Relaxed structures: ZrNI on SnSe2

In the stack, the two sheets are strained by up to about 3% to share a cell.

The stack (I14N14Se14Sn7Zr14), relaxed in r2SCAN+rVV10:
63
Lattice="9.9843 0 0 4.9922 8.6467 0 0 0 27.7761" pbc="T T F"
Se 4.28 0.824 6.986
Se 10.696 2.061 6.983
Se 7.132 3.295 6.986
Se 3.564 4.527 6.984
Se 9.986 5.764 6.981
Se 6.419 6.999 6.983
Se 12.836 8.234 6.984
Sn 9.983 0.001 8.573
Sn 6.417 1.236 8.582
Sn 2.854 2.473 8.58
Sn 9.274 3.707 8.58
Sn 5.706 4.938 8.578
Sn 12.12 6.176 8.579
Sn 8.559 7.409 8.578
Se 2.135 0.419 10.167
Se 8.551 1.642 10.174
Se 4.994 2.883 10.182
Se 11.408 4.117 10.181
Se 7.852 5.358 10.176
Se 4.285 6.58 10.167
Se 10.698 7.822 10.18
I 6.016 0.996 13.837
I 9.589 2.232 13.848
I 3.164 3.464 13.838
I 6.722 4.695 13.845
I 10.292 5.933 13.836
I 13.855 7.178 13.858
I 7.445 8.397 13.858
Zr 8.154 0.582 16.039
Zr 1.736 1.817 16.039
Zr 5.302 3.053 16.037
Zr 8.869 4.289 16.039
Zr 12.433 5.522 16.038
Zr 6.015 6.757 16.04
Zr 9.581 7.994 16.038
N 0.31 0.171 16.437
N 3.877 1.406 16.435
N 7.442 2.641 16.435
N 11.008 3.878 16.436
N 4.588 5.11 16.435
N 8.156 6.344 16.436
N 11.718 7.581 16.435
N 8.154 0.581 18.161
N 1.737 1.817 18.161
N 5.302 3.053 18.161
N 8.869 4.287 18.162
N 12.434 5.523 18.161
N 6.015 6.758 18.162
N 9.58 7.994 18.161
Zr 0.31 0.169 18.558
Zr 3.876 1.406 18.559
Zr 7.442 2.641 18.558
Zr 11.007 3.876 18.559
Zr 4.589 5.11 18.558
Zr 8.156 6.347 18.559
Zr 11.72 7.581 18.559
I 6.015 0.993 20.75
I 9.581 2.228 20.751
I 3.162 3.464 20.751
I 6.729 4.7 20.751
I 10.294 5.935 20.751
I 13.86 7.169 20.751
I 7.442 8.405 20.751
